Relaxed crystal structures

HoTiTaO6 (P21/c), relaxed in r2SCAN:
{"group": "P2_1/c", "cell": {"a": 5.171, "b": 14.593, "c": 5.544, "beta": 90.35}, "sites": [["Ho", "4e", 0.2459, 0.0002, 0.2328], ["Ti", "4e", 0.1829, 0.6644, 0.1883], ["Ta", "4e", 0.3221, 0.1685, 0.6781], ["O", "4e", 0.0344, 0.0917, 0.5594], ["O", "4e", 0.082, 0.5865, 0.4122], ["O", "4e", 0.1486, 0.2394, 0.3661], ["O", "4e", 0.3559, 0.7417, 0.8629], ["O", "4e", 0.4177, 0.0845, 0.9105], ["O", "4e", 0.4653, 0.5923, 0.0667]]}
